Relaxed structures from a DFT study of a regular O atom near the interface of amorphous SiO2 on amorphous InGaZnO4

They can include metastable forms and reference structures, such as a clean host or a free molecule. Learned potentials proposed many of the starting structures, and made any amorphous part.

A reaction's end (Ga20HIn20O150Si35Zn20, charge +1), relaxed in r2SCAN:
246
Lattice="11 0 0 0 11 0 0 0 26.3236" pbc="T T T"
Si 9.333 10.097 0.103
O 4.749 10.294 0.09
O 7.638 9.983 0.161
O 6.729 1.906 0.412
O 9.773 0.565 0.466
O 1.555 7.483 0.516
Zn 8.843 2.161 0.625
O 4.647 3.765 0.584
Zn 0.462 5.793 0.59
Ga 6.294 0.168 0.723
O 2.164 2.517 0.732
O 2.088 10.433 0.81
In 5.416 5.814 0.934
O 9.557 6.03 1.007
O 6.654 7.487 1.166
O 10.012 9.044 1.166
In 8.65 7.584 1.911
Ga 0.926 8.741 1.889
Zn 3.012 3.893 1.973
In 1.893 1.018 2.191
O 9.056 3.248 2.199
O 1.079 4.751 2.204
O 6.074 10.809 2.488
O 4.314 5.427 2.683
Zn 4.627 9.401 2.658
O 2.713 8.474 2.819
Ga 10.701 3.634 2.869
O 10.968 7.497 3.087
O 0.736 10.264 3.144
O 6.023 2.871 3.167
O 0.471 2.043 3.344
O 3.519 10.95 3.304
O 3.163 2.556 3.44
Zn 7.875 2.5 3.493
Zn 3.678 7.018 3.731
O 8.183 8.566 3.688
Ga 5.569 4.536 3.783
O 7.03 5.658 3.916
Zn 0.818 5.932 3.9
Zn 7.416 10.307 3.854
In 5.037 1.234 3.987
Ga 2.264 9.858 4.134
O 8.574 0.837 4.242
O 5.146 8.253 4.218
O 10.372 4.556 4.503
In 10.659 0.62 4.656
Zn 6.846 7.437 4.848
In 9.989 8.201 4.799
O 2.435 6.169 4.945
Ga 2.561 2.235 5.161
O 6.171 10.926 5.264
O 1.771 0.579 5.393
O 4.784 4.605 5.449
In 8.412 4.96 5.372
O 7.311 3.164 5.584
O 2.676 9.038 5.693
O 10.581 9.863 5.793
O 4.268 1.923 5.918
O 8.628 6.975 5.871
Zn 5.037 9.365 5.918
O 0.237 7.022 6.111
O 10.133 1.867 6.311
O 1.866 3.589 6.252
Zn 10.874 3.665 6.308
Ga 3.164 4.979 6.268
In 7.936 1.229 6.356
Ga 1.955 7.539 6.491
Ga 5.644 3.496 6.713
O 6.199 7.958 6.866
In 1.994 10.504 7.24
O 9.452 4.775 7.292
O 3.192 6.444 7.409
Ga 10.014 6.635 7.484
O 8.124 10.484 7.499
Ga 4.513 0.977 7.649
O 6.146 1.829 7.603
O 4.254 10.156 7.551
O 6.544 4.912 7.671
Zn 10.005 9.847 7.656
O 3.998 3.934 7.908
Ga 7.503 8.773 7.886
Zn 5.332 6.593 8.031
O 2.76 1.274 8.227
O 1.619 8.614 8.161
Zn 10.394 1.674 8.33
O 9.22 8.116 8.299
O 8.512 2.211 8.43
Ga 2.43 3.049 8.499
O 0.325 10.986 8.469
Ga 7.959 4.027 8.572
O 0.395 6.139 8.744
O 0.591 3.248 8.776
Ga 6.863 1.429 9.375
In 2.271 6.982 9.393
O 4.375 7.618 9.474
Ga 10.774 4.679 9.643
O 6.833 9.017 9.603
O 5.063 0.697 9.676
In 4.768 9.609 9.688
Zn 4.928 4.176 9.83
O 6.678 3.253 9.918
O 8.938 4.896 9.913
Zn 0.943 9.66 9.969
O 3.206 3.064 10.28
O 3.393 5.619 10.602
O 6.179 5.896 10.553
O 2.862 10.117 10.728
O 7.692 0.641 10.836
O 10.31 10.283 10.85
In 8.363 9.569 10.877
In 3.197 1.128 10.954
O 1.371 8.015 11.094
Ga 7.894 5.802 11.196
O 0.504 4.973 11.326
Ga 4.739 6.761 11.269
O 9.791 2.492 11.392
Zn 2.344 4.274 11.521
O 8.922 7.265 11.641
Ga 10.586 0.863 11.788
In 7.765 2.606 11.767
O 1.291 1.558 11.931
O 4.737 8.485 12.053
O 5.712 2.446 12.291
In 0.133 6.896 12.343
Zn 10.534 3.836 12.597
O 7.66 4.597 12.601
In 2.679 8.938 12.705
O 7.538 9.423 12.824
O 3.611 1.1 13.066
O 4.531 5.739 13.106
O 9.921 0.035 13.382
O 2.153 6.874 13.423
Si 5.119 1.521 13.531
O 2.431 4.171 13.461
Zn 8.489 7.853 13.511
Ga 5.736 9.183 13.517
Zn 7.916 0.178 13.65
In 5.885 4.211 13.641
O 5.938 0.123 13.675
O 10.205 5.501 13.655
O 10.366 8.365 13.684
O 1.35 10.131 13.769
In 1.878 2.019 13.943
Si 3.072 5.625 13.913
O 8.21 2.066 13.97
O 10.841 2.681 14.121
Si 10.809 9.861 14.13
O 6.618 7.66 14.405
O 4.086 9.231 14.518
O 5.144 2.593 14.727
Si 9.447 2.512 14.943
Si 9.757 5.404 15.201
O 9.059 3.986 15.526
O 6.38 5.211 15.488
O 3.407 5.641 15.509
O 8.631 6.58 15.485
Si 7.014 6.731 15.66
O 10.325 9.991 15.687
O 2.157 2.102 15.913
O 0.035 5.627 16.143
Si 4.048 9.745 16.072
O 9.708 1.518 16.185
H 5.958 4.706 16.219
O 5.373 10.643 16.289
O 2.747 10.593 16.489
O 7.887 10.739 16.527
Si 9.496 10.985 16.651
O 4.587 3.868 17.05
Si 3.537 5.115 17.038
Si 2.466 1.089 17.097
O 6.556 7.273 17.084
O 4.203 8.51 17.094
Si 6.508 0.205 17.269
O 6.336 1.815 17.4
O 2.067 4.804 17.628
Si 0.571 5.451 17.647
Si 5.168 7.525 17.915
O 3.771 1.543 17.972
Si 5.003 2.573 17.951
O 4.314 6.163 18.007
O 1.251 1.036 18.156
O 9.965 10.754 18.169
O 0.641 6.951 18.259
O 10.557 4.535 18.513
O 6.412 10.574 18.757
Si 10.941 0.729 19.025
O 10.056 2.056 19.308
O 5.704 8.108 19.328
O 5.375 3.124 19.427
O 2.62 8.095 19.624
Si 1.172 7.369 19.717
Si 10.326 3.564 19.791
Si 5.833 9.631 19.929
O 0.364 0.034 20.408
O 3.123 4.009 20.419
O 4.31 9.979 20.367
O 0.164 8.398 20.452
O 1.336 6.021 20.581
O 0.656 3.506 20.694
Si 4.701 3.863 20.686
O 9.103 4.109 20.722
O 5.258 5.376 20.875
Si 3.322 8.819 20.904
Si 1.779 4.566 21.101
Si 0.602 9.721 21.303
O 6.707 9.773 21.268
O 2.153 9.542 21.747
O 4.061 7.664 21.779
O 4.953 3.015 22.033
Si 5.026 6.408 22.101
Si 8.818 3.96 22.31
O 6.494 6.957 22.439
O 7.529 3.031 22.557
O 1.947 4.703 22.693
O 10.776 9.857 22.658
Si 6.721 10.363 22.801
O 6.043 0.831 22.875
O 8.903 8.044 22.866
Si 6.094 2.428 23.012
O 10.158 3.411 23.023
O 8.546 5.405 23.055
O 8.296 10.606 23.131
Si 7.863 6.883 23.25
O 4.393 5.555 23.353
Si 9.422 9.493 23.413
Si 2.936 5.053 23.907
O 6.045 9.362 23.851
O 5.758 2.884 24.532
Si 10.575 3.427 24.595
O 2.37 6.344 24.723
O 0.746 2.34 24.827
O 2.978 3.692 24.799
O 7.587 6.933 24.857
O 9.736 9.462 24.989
O 3.003 0.92 25.14
O 2.841 9.084 25.08
O 10.916 4.919 25.185
O 9.14 3.163 25.346
Si 2.254 2.365 25.438
In 8.715 5.263 25.649
Si 2.758 7.572 25.71
In 6.188 8.458 25.653
Si 3.153 10.47 25.906
Si 5.946 3.22 26.102
O 4.312 7.281 26.194
O 6.88 4.558 26.317

A reaction's end (Ga20HIn20O150Si35Zn20, charge +1), relaxed in r2SCAN:
246
Lattice="11 0 0 0 11 0 0 0 26.3236" pbc="T T T"
O 6.879 4.547 0.003
Si 9.323 10.085 0.111
O 4.755 10.292 0.069
O 7.63 9.975 0.175
O 9.771 0.556 0.447
O 6.724 1.895 0.411
O 1.552 7.479 0.519
Zn 8.844 2.151 0.618
O 4.641 3.756 0.575
Zn 0.459 5.786 0.589
Ga 6.284 0.16 0.734
O 2.16 2.51 0.73
O 2.099 10.432 0.812
In 5.412 5.802 0.941
O 9.556 6.027 1.007
O 6.657 7.469 1.165
O 10.005 9.039 1.176
In 8.647 7.573 1.922
Ga 0.92 8.731 1.901
Zn 3.002 3.887 1.977
In 1.89 1.011 2.197
O 9.048 3.243 2.189
O 1.068 4.743 2.202
O 6.058 10.791 2.496
O 4.306 5.414 2.685
Zn 4.614 9.389 2.694
O 2.704 8.466 2.833
Ga 10.69 3.628 2.871
O 10.953 7.488 3.091
O 0.729 10.26 3.139
O 6.007 2.858 3.17
O 0.457 2.035 3.34
O 3.508 10.94 3.324
O 3.147 2.548 3.44
Zn 7.862 2.498 3.478
Zn 3.663 7.002 3.741
O 8.164 8.556 3.691
Ga 5.561 4.525 3.793
O 7.023 5.645 3.918
Zn 0.806 5.922 3.899
Zn 7.403 10.298 3.871
In 5.032 1.219 4
O 8.554 0.838 4.239
O 5.133 8.232 4.245
Ga 2.244 9.853 4.15
O 10.362 4.547 4.51
In 10.64 0.622 4.659
In 9.965 8.19 4.801
O 2.417 6.153 4.939
Zn 6.828 7.416 4.87
Ga 2.554 2.226 5.163
O 6.158 10.903 5.283
O 1.753 0.575 5.393
In 8.403 4.959 5.387
O 4.771 4.604 5.455
O 7.291 3.17 5.587
O 2.655 9.022 5.707
O 10.589 9.853 5.773
O 4.258 1.909 5.911
O 8.597 6.977 5.88
Zn 5.018 9.325 5.949
O 0.195 7.015 6.118
O 10.106 1.877 6.311
O 1.869 3.57 6.281
Zn 10.87 3.67 6.326
Ga 3.158 4.993 6.283
In 7.918 1.249 6.356
Ga 1.903 7.535 6.508
Ga 5.64 3.522 6.732
O 6.199 7.941 6.917
In 1.99 10.502 7.243
O 9.447 4.783 7.305
O 3.021 6.398 7.447
Ga 9.999 6.641 7.514
O 8.168 10.51 7.468
Ga 4.508 0.981 7.638
O 6.136 1.843 7.617
Zn 10.037 9.841 7.639
O 4.248 10.159 7.559
O 6.591 4.924 7.665
Ga 7.512 8.828 7.843
O 4.006 3.913 7.901
O 2.753 1.268 8.21
O 1.583 8.632 8.183
Zn 10.363 1.674 8.331
Zn 5.651 6.611 8.341
O 9.207 8.14 8.304
Ga 2.394 3.042 8.437
O 0.319 0.009 8.462
O 8.489 2.225 8.463
Ga 7.97 4.037 8.588
O 0.56 3.259 8.749
O 0.347 6.172 8.8
Ga 6.823 1.475 9.412
In 2.28 6.962 9.395
O 4.351 7.629 9.486
O 6.822 9.088 9.554
O 5.044 0.715 9.692
Ga 10.774 4.675 9.664
In 4.746 9.618 9.688
Zn 4.837 4.112 9.817
O 6.624 3.31 9.926
O 8.938 4.881 9.95
Zn 0.936 9.646 9.956
O 3.131 3.045 10.24
O 6.279 6.111 10.423
O 3.476 5.566 10.585
O 2.848 10.118 10.728
In 8.369 9.637 10.791
O 10.318 10.317 10.838
O 7.687 0.714 10.87
In 3.159 1.128 10.943
O 1.388 8.006 11.092
Ga 7.922 5.86 11.205
O 0.538 4.971 11.331
Ga 4.772 6.743 11.294
O 9.784 2.529 11.415
Zn 2.369 4.267 11.526
O 8.987 7.296 11.636
Ga 10.58 0.895 11.785
In 7.751 2.724 11.774
O 1.279 1.586 11.95
O 4.75 8.491 12.047
O 5.726 2.52 12.344
In 0.141 6.899 12.338
Zn 10.601 3.827 12.619
O 7.591 4.69 12.605
In 2.684 8.935 12.693
O 7.531 9.474 12.71
O 3.62 1.111 13.037
O 4.561 5.739 13.094
O 9.929 0.054 13.378
O 2.172 6.871 13.407
Zn 7.917 0.244 13.505
Si 5.118 1.547 13.524
O 2.45 4.166 13.46
Zn 8.528 7.981 13.457
Ga 5.752 9.237 13.478
O 10.219 5.502 13.648
O 5.948 0.146 13.661
O 10.403 8.391 13.693
O 1.375 10.163 13.761
In 5.927 4.227 13.865
Si 3.1 5.625 13.896
In 1.901 2.005 13.965
O 8.217 2.108 13.959
Si 10.835 9.894 14.128
O 10.862 2.683 14.159
O 6.738 7.87 14.48
O 4.094 9.232 14.49
O 5.107 2.543 14.775
Si 9.447 2.531 14.95
Si 9.786 5.414 15.195
O 9.062 4.011 15.521
O 6.291 5.369 15.519
O 3.397 5.632 15.496
O 8.698 6.617 15.524
Si 7.072 6.711 15.541
O 10.363 10.029 15.69
O 2.153 1.99 15.942
Si 4.067 9.703 16.047
O 0.076 5.613 16.127
O 9.666 1.537 16.202
O 5.391 10.587 16.292
O 2.756 10.485 16.536
O 7.903 10.688 16.548
Si 9.502 10.997 16.651
Si 3.578 5.069 17.001
O 4.27 8.413 17.015
Si 2.488 0.995 17.132
O 4.427 3.726 17.055
O 6.714 7.343 17.127
Si 6.52 0.184 17.259
O 6.338 1.781 17.401
Si 0.589 5.467 17.64
H 7.451 7.712 17.636
O 2.105 4.901 17.66
Si 4.981 2.514 17.944
Si 5.152 7.489 17.948
O 3.81 1.401 18.002
O 4.459 6.07 17.97
O 1.28 0.96 18.203
O 9.963 10.745 18.172
O 0.576 6.97 18.26
O 10.582 4.53 18.499
O 6.444 10.53 18.747
Si 10.942 0.708 19.041
O 10.075 2.053 19.29
O 5.765 8.085 19.312
O 5.364 3.084 19.417
O 2.617 8.067 19.592
Si 1.153 7.361 19.706
Si 10.341 3.559 19.776
Si 5.846 9.629 19.932
O 4.31 9.936 20.321
O 0.314 0.027 20.447
O 3.129 4.011 20.424
O 0.163 8.395 20.456
O 1.329 6.013 20.565
O 0.665 3.498 20.689
Si 4.708 3.837 20.672
O 9.115 4.104 20.705
O 5.278 5.349 20.866
Si 3.316 8.79 20.879
Si 1.781 4.563 21.097
Si 0.599 9.71 21.319
O 6.704 9.765 21.273
O 4.065 7.635 21.74
O 2.163 9.532 21.719
O 4.956 2.995 22.026
Si 5.029 6.382 22.089
Si 8.822 3.953 22.294
O 6.49 6.95 22.426
O 7.533 3.021 22.535
O 1.938 4.713 22.688
O 10.805 9.81 22.695
Si 6.74 10.357 22.81
O 6.059 0.821 22.884
O 8.896 8.031 22.857
Si 6.102 2.422 23.008
O 10.159 3.406 23.014
O 8.541 5.398 23.032
O 8.321 10.597 23.109
Si 7.857 6.869 23.244
O 4.388 5.543 23.341
Si 9.428 9.469 23.421
Si 2.93 5.048 23.905
O 6.075 9.346 23.853
O 5.77 2.885 24.526
Si 10.571 3.424 24.589
O 2.374 6.34 24.725
O 0.742 2.337 24.823
O 2.973 3.684 24.79
O 7.578 6.914 24.849
O 9.71 9.43 25
O 2.998 0.915 25.132
O 2.839 9.078 25.08
O 10.909 4.916 25.18
O 9.134 3.157 25.337
Si 2.249 2.359 25.436
In 8.71 5.254 25.656
Si 2.757 7.568 25.715
In 6.186 8.45 25.664
Si 3.154 10.467 25.903
Si 5.945 3.212 26.102
O 4.311 7.276 26.199

A reaction's end (Ga20HIn20O150Si35Zn20, charge +1), relaxed in HSE06:
246
Lattice="11 0 0 0 11 0 0 0 26.3236" pbc="T T T"
O 6.869 4.557 0
O 4.764 10.319 0.004
Si 9.312 10.082 0.089
O 7.621 9.973 0.172
O 9.759 0.553 0.394
O 6.714 1.902 0.413
O 1.554 7.499 0.521
Zn 8.846 2.152 0.575
O 4.641 3.767 0.56
Zn 0.438 5.811 0.587
Ga 6.271 0.162 0.715
O 2.161 2.505 0.717
O 2.142 10.456 0.81
In 5.393 5.806 0.924
O 9.534 6.053 1.002
O 6.655 7.456 1.118
O 9.994 9.051 1.164
In 8.623 7.607 1.881
Ga 0.922 8.729 1.913
Zn 2.993 3.88 1.97
In 1.896 1.012 2.19
O 9.056 3.227 2.163
O 1.049 4.74 2.189
O 6.033 10.788 2.474
O 4.311 5.417 2.676
Zn 4.594 9.398 2.725
O 2.703 8.473 2.845
Ga 10.686 3.616 2.859
O 10.962 7.495 3.091
O 0.734 10.267 3.114
O 5.988 2.848 3.195
O 0.443 2.019 3.318
O 3.121 2.541 3.431
Zn 7.85 2.498 3.437
O 3.495 10.946 3.352
Zn 3.651 7 3.75
O 8.156 8.562 3.655
Ga 5.541 4.518 3.8
Zn 7.398 10.311 3.846
O 7.005 5.62 3.922
Zn 0.798 5.914 3.887
In 5.02 1.213 4.006
O 8.54 0.855 4.23
Ga 2.22 9.861 4.159
O 5.126 8.226 4.261
O 10.347 4.535 4.494
In 10.62 0.629 4.641
Zn 6.828 7.408 4.841
In 9.944 8.174 4.777
O 2.402 6.151 4.944
Ga 2.532 2.212 5.154
O 6.155 10.908 5.265
O 1.717 0.569 5.392
In 8.405 4.957 5.366
O 4.746 4.592 5.46
O 7.282 3.191 5.606
O 2.609 9.025 5.713
O 10.539 9.852 5.714
O 8.581 6.968 5.833
O 4.229 1.889 5.891
Zn 5.042 9.329 5.957
O 0.175 7.032 6.118
In 7.906 1.267 6.342
O 10.086 1.874 6.298
O 1.85 3.564 6.254
Zn 10.854 3.666 6.317
Ga 3.131 4.982 6.286
Ga 1.883 7.533 6.513
Ga 5.639 3.545 6.738
O 6.21 7.961 6.945
In 1.971 10.498 7.242
O 9.431 4.801 7.291
O 8.16 10.533 7.448
O 2.977 6.382 7.454
Ga 9.996 6.643 7.512
O 4.235 10.169 7.547
Ga 4.478 0.993 7.612
O 6.103 1.856 7.601
Zn 10.023 9.843 7.583
O 6.565 4.927 7.696
O 3.972 3.893 7.897
Ga 7.513 8.862 7.855
O 2.725 1.262 8.178
O 1.587 8.636 8.195
Zn 10.34 1.669 8.32
O 9.198 8.145 8.263
O 8.461 2.239 8.443
Ga 2.372 3.022 8.448
Zn 5.688 6.641 8.376
O 0.292 10.992 8.447
Ga 7.961 4.045 8.583
O 0.543 3.262 8.742
O 0.339 6.18 8.805
Ga 6.776 1.512 9.389
In 2.28 6.97 9.397
O 4.346 7.646 9.502
O 6.818 9.14 9.559
O 5.01 0.726 9.677
Ga 10.774 4.683 9.662
In 4.723 9.636 9.653
Zn 4.805 4.092 9.799
O 6.604 3.326 9.932
O 8.94 4.859 9.947
Zn 0.911 9.639 9.966
O 3.101 3.02 10.248
O 6.309 6.165 10.435
O 3.495 5.564 10.574
O 2.853 10.12 10.743
O 7.649 0.756 10.826
In 8.327 9.747 10.801
O 10.297 10.339 10.856
In 3.165 1.12 10.989
O 1.387 7.992 11.102
Ga 7.936 5.838 11.211
O 0.533 4.96 11.333
Ga 4.783 6.746 11.293
O 9.781 2.493 11.461
Zn 2.372 4.282 11.523
O 9.018 7.238 11.668
In 7.753 2.697 11.778
Ga 10.599 0.881 11.851
O 1.297 1.56 12.004
O 4.744 8.47 12.081
In 0.139 6.885 12.349
O 5.747 2.504 12.36
Zn 10.591 3.819 12.63
O 7.594 4.654 12.592
In 2.69 8.905 12.697
O 7.539 9.492 12.717
O 3.639 1.133 13.066
O 4.573 5.717 13.091
O 9.947 0.018 13.425
O 2.191 6.852 13.403
Zn 8.536 7.982 13.432
Si 5.143 1.546 13.545
O 2.471 4.161 13.46
Ga 5.759 9.23 13.49
Zn 7.935 0.217 13.642
O 5.959 0.142 13.688
O 10.24 5.483 13.67
O 10.408 8.362 13.72
O 1.388 10.098 13.779
In 5.947 4.225 13.862
Si 3.12 5.616 13.899
In 1.932 2.045 13.994
O 8.252 2.093 13.99
O 10.887 2.678 14.173
Si 10.854 9.853 14.163
O 6.775 7.876 14.493
O 4.119 9.231 14.509
O 5.145 2.552 14.783
Si 9.482 2.522 14.973
Si 9.809 5.403 15.215
O 6.311 5.376 15.498
O 3.413 5.621 15.497
O 8.718 6.595 15.547
Si 7.101 6.708 15.545
O 9.1 3.996 15.551
O 10.379 9.998 15.723
O 2.16 1.959 15.963
O 0.097 5.62 16.141
Si 4.096 9.7 16.061
O 9.719 1.52 16.214
O 5.411 10.593 16.31
O 7.921 10.72 16.537
O 2.785 10.47 16.559
Si 9.527 10.988 16.667
Si 3.594 5.072 17.005
O 4.313 8.409 17.021
O 4.428 3.721 17.069
O 6.743 7.323 17.136
Si 2.502 0.973 17.153
Si 6.54 0.191 17.271
O 6.343 1.783 17.427
O 2.123 4.923 17.667
Si 0.604 5.477 17.652
H 7.488 7.62 17.672
Si 5.186 7.481 17.95
O 3.816 1.399 18.019
Si 4.982 2.513 17.96
O 4.482 6.07 17.965
O 1.298 0.916 18.224
O 9.965 10.738 18.191
O 0.575 6.976 18.273
O 10.602 4.532 18.501
O 6.481 10.521 18.747
Si 10.952 0.696 19.055
O 10.104 2.052 19.279
O 5.798 8.079 19.31
O 5.356 3.089 19.429
O 2.619 8.077 19.59
Si 1.162 7.365 19.714
Si 10.351 3.557 19.769
Si 5.87 9.624 19.926
O 4.331 9.928 20.3
O 0.301 0.025 20.469
O 3.125 3.995 20.459
O 0.179 8.394 20.474
O 1.349 6.015 20.56
O 0.66 3.509 20.698
Si 4.704 3.833 20.688
O 9.11 4.085 20.681
O 5.264 5.347 20.87
Si 3.326 8.799 20.867
Si 1.777 4.567 21.109
Si 0.613 9.71 21.331
O 6.718 9.773 21.265
O 4.066 7.644 21.728
O 2.183 9.553 21.707
O 4.971 2.989 22.032
Si 5.019 6.386 22.085
Si 8.822 3.956 22.27
O 6.478 6.95 22.423
O 7.543 3.02 22.53
O 1.916 4.737 22.697
O 10.832 9.787 22.715
O 8.892 8.033 22.828
Si 6.767 10.362 22.799
O 6.084 0.822 22.887
Si 6.118 2.42 23.009
O 10.157 3.426 23
O 8.538 5.408 22.974
O 8.35 10.6 23.079
Si 7.859 6.868 23.216
O 4.367 5.557 23.333
Si 9.435 9.458 23.406
O 6.116 9.349 23.841
Si 2.915 5.064 23.907
O 5.786 2.886 24.523
Si 10.559 3.459 24.573
O 2.369 6.352 24.734
O 0.726 2.373 24.824
O 2.961 3.698 24.784
O 7.589 6.904 24.819
O 9.683 9.404 24.987
O 2.972 0.928 25.1
O 2.83 9.092 25.072
O 10.882 4.948 25.169
O 9.124 3.192 25.317
Si 2.236 2.371 25.424
In 6.192 8.448 25.638
In 8.697 5.271 25.663
Si 2.753 7.588 25.713
Si 3.159 10.489 25.878
Si 5.946 3.219 26.097
O 4.306 7.291 26.19

A reaction's end (Ga20HIn20O150Si35Zn20, charge +1), relaxed in HSE06:
246
Lattice="11 0 0 0 11 0 0 0 26.3236" pbc="T T T"
O 4.752 10.323 0.034
Si 9.319 10.094 0.083
O 7.627 9.982 0.159
O 9.759 0.563 0.412
O 6.716 1.914 0.41
O 1.557 7.503 0.519
Zn 8.844 2.163 0.585
O 4.644 3.779 0.569
Zn 0.441 5.819 0.589
Ga 6.279 0.172 0.704
O 2.164 2.512 0.721
O 2.12 10.454 0.809
In 5.398 5.819 0.918
O 9.535 6.058 1.005
O 6.654 7.474 1.123
O 10 9.058 1.157
In 8.627 7.617 1.877
Ga 0.93 8.743 1.9
Zn 3.006 3.887 1.966
In 1.9 1.02 2.186
O 9.068 3.227 2.179
O 1.063 4.75 2.195
O 6.054 10.809 2.467
O 4.322 5.432 2.676
Zn 4.611 9.414 2.686
O 2.713 8.485 2.83
Ga 10.701 3.623 2.86
O 10.98 7.507 3.089
O 0.741 10.274 3.124
O 6.011 2.866 3.192
O 0.468 2.032 3.332
O 3.508 10.959 3.329
O 3.148 2.55 3.431
Zn 7.868 2.499 3.461
Zn 3.669 7.02 3.736
O 8.179 8.572 3.661
Ga 5.555 4.534 3.791
Zn 7.411 10.322 3.832
O 7.016 5.639 3.928
Zn 0.813 5.926 3.892
In 5.025 1.235 3.99
Ga 2.245 9.868 4.141
O 8.564 0.85 4.24
O 5.142 8.251 4.226
O 10.358 4.546 4.489
In 10.645 0.627 4.644
Zn 6.848 7.433 4.825
In 9.976 8.188 4.778
O 2.425 6.173 4.953
Ga 2.545 2.226 5.152
O 6.165 10.937 5.245
O 1.746 0.577 5.394
In 8.416 4.959 5.355
O 4.764 4.598 5.455
O 7.306 3.182 5.605
O 2.644 9.045 5.699
O 10.551 9.861 5.739
O 8.623 6.967 5.834
O 4.248 1.916 5.903
Zn 5.056 9.377 5.918
O 0.226 7.038 6.113
O 1.849 3.592 6.212
In 7.927 1.245 6.348
O 10.118 1.864 6.303
Zn 10.863 3.661 6.298
Ga 3.144 4.969 6.273
Ga 1.946 7.538 6.493
Ga 5.641 3.508 6.715
O 6.205 7.974 6.876
In 1.98 10.502 7.239
O 9.437 4.79 7.281
O 3.18 6.44 7.412
Ga 10.011 6.636 7.477
O 4.246 10.167 7.541
O 8.121 10.493 7.463
Ga 4.489 0.989 7.629
O 6.12 1.837 7.596
Zn 9.995 9.845 7.603
O 6.507 4.908 7.704
O 3.96 3.92 7.908
Ga 7.503 8.796 7.888
Zn 5.314 6.619 8.017
O 2.739 1.27 8.2
O 1.629 8.616 8.169
Zn 10.378 1.67 8.322
O 9.211 8.118 8.265
O 8.488 2.221 8.417
Ga 2.417 3.029 8.527
O 0.305 10.97 8.454
Ga 7.947 4.032 8.569
O 0.393 6.144 8.744
O 0.582 3.251 8.772
Ga 6.825 1.457 9.367
In 2.269 6.988 9.395
O 4.369 7.637 9.483
Ga 10.774 4.686 9.64
O 6.83 9.064 9.598
O 5.037 0.704 9.67
In 4.748 9.626 9.656
Zn 4.917 4.181 9.813
O 6.667 3.263 9.927
O 8.939 4.88 9.909
Zn 0.925 9.656 9.978
O 3.187 3.041 10.295
O 3.407 5.62 10.587
O 6.194 5.919 10.565
O 2.869 10.119 10.743
O 7.669 0.671 10.809
In 8.334 9.642 10.877
O 10.293 10.3 10.863
In 3.205 1.12 11
O 1.366 8.002 11.103
Ga 7.903 5.787 11.198
O 0.5 4.967 11.326
Ga 4.747 6.765 11.264
O 9.794 2.464 11.428
Zn 2.349 4.293 11.52
O 8.942 7.23 11.656
Ga 10.602 0.851 11.842
In 7.771 2.594 11.769
O 1.306 1.531 11.981
O 4.724 8.463 12.085
O 5.736 2.439 12.31
In 0.123 6.886 12.349
Zn 10.532 3.828 12.607
O 7.662 4.574 12.592
In 2.679 8.906 12.71
O 7.533 9.433 12.813
O 3.63 1.129 13.092
O 4.541 5.715 13.109
O 9.934 0.002 13.416
O 2.168 6.855 13.417
Si 5.144 1.525 13.549
O 2.444 4.168 13.462
Zn 8.489 7.857 13.489
Ga 5.74 9.178 13.525
In 5.905 4.21 13.646
O 5.947 0.121 13.694
Zn 7.925 0.162 13.72
O 10.22 5.486 13.671
O 10.363 8.339 13.703
O 1.358 10.068 13.783
Si 3.088 5.615 13.917
In 1.903 2.053 13.968
O 8.24 2.053 13.983
O 10.86 2.672 14.131
Si 10.82 9.825 14.156
O 6.659 7.67 14.424
O 4.109 9.229 14.536
O 5.181 2.601 14.736
Si 9.472 2.499 14.955
Si 9.777 5.39 15.215
O 9.087 3.97 15.542
O 6.392 5.222 15.487
O 3.415 5.631 15.511
O 8.654 6.558 15.51
Si 7.046 6.73 15.671
O 10.333 9.964 15.711
O 2.156 2.071 15.934
Si 4.075 9.741 16.085
O 9.74 1.499 16.188
H 5.989 4.716 16.221
O 0.056 5.619 16.151
O 5.392 10.647 16.305
O 2.773 10.578 16.508
O 7.902 10.753 16.533
Si 9.514 10.974 16.665
Si 3.554 5.119 17.041
Si 2.48 1.067 17.117
O 4.592 3.865 17.059
O 6.589 7.266 17.095
O 4.241 8.507 17.101
Si 6.524 0.211 17.283
O 6.342 1.817 17.423
O 2.085 4.828 17.639
Si 0.584 5.457 17.655
Si 5.201 7.521 17.919
O 3.78 1.539 17.981
Si 5.005 2.573 17.962
O 4.343 6.164 17.999
O 1.274 0.993 18.182
O 9.974 10.746 18.182
O 0.632 6.955 18.265
O 10.575 4.533 18.513
O 6.436 10.571 18.762
Si 10.953 0.716 19.038
O 10.083 2.054 19.295
O 5.731 8.106 19.329
O 5.364 3.125 19.437
O 2.615 8.101 19.618
Si 1.172 7.371 19.719
Si 10.335 3.56 19.784
Si 5.848 9.629 19.927
O 0.346 0.03 20.431
O 4.321 9.971 20.35
O 3.117 3.998 20.454
O 0.172 8.396 20.463
O 1.347 6.021 20.572
O 0.651 3.515 20.703
Si 4.697 3.857 20.699
O 9.097 4.089 20.698
O 5.248 5.37 20.88
Si 3.325 8.822 20.89
Si 1.772 4.571 21.111
Si 0.609 9.717 21.313
O 6.712 9.785 21.266
O 2.166 9.554 21.734
O 4.057 7.666 21.763
O 4.964 3.006 22.037
Si 5.013 6.409 22.095
Si 8.815 3.962 22.287
O 6.476 6.958 22.438
O 7.535 3.028 22.548
O 1.921 4.729 22.701
O 10.799 9.83 22.678
O 8.893 8.044 22.838
Si 6.743 10.369 22.795
O 6.064 0.832 22.891
Si 6.107 2.428 23.014
O 10.153 3.429 23.011
O 8.538 5.413 22.999
O 8.32 10.608 23.103
Si 7.86 6.879 23.221
O 4.369 5.566 23.343
Si 9.425 9.479 23.399
O 6.082 9.364 23.844
Si 2.918 5.067 23.908
O 5.772 2.894 24.529
Si 10.561 3.462 24.581
O 2.366 6.354 24.735
O 0.726 2.376 24.831
O 2.963 3.704 24.792
O 7.594 6.921 24.828
O 9.705 9.432 24.979
O 2.973 0.932 25.111
O 2.83 9.097 25.074
O 10.886 4.951 25.176
O 9.127 3.2 25.329
Si 2.237 2.376 25.427
In 6.195 8.455 25.631
In 8.701 5.281 25.658
Si 2.754 7.591 25.709
Si 3.152 10.49 25.884
Si 5.946 3.23 26.098
O 4.308 7.297 26.187
O 6.87 4.569 26.32
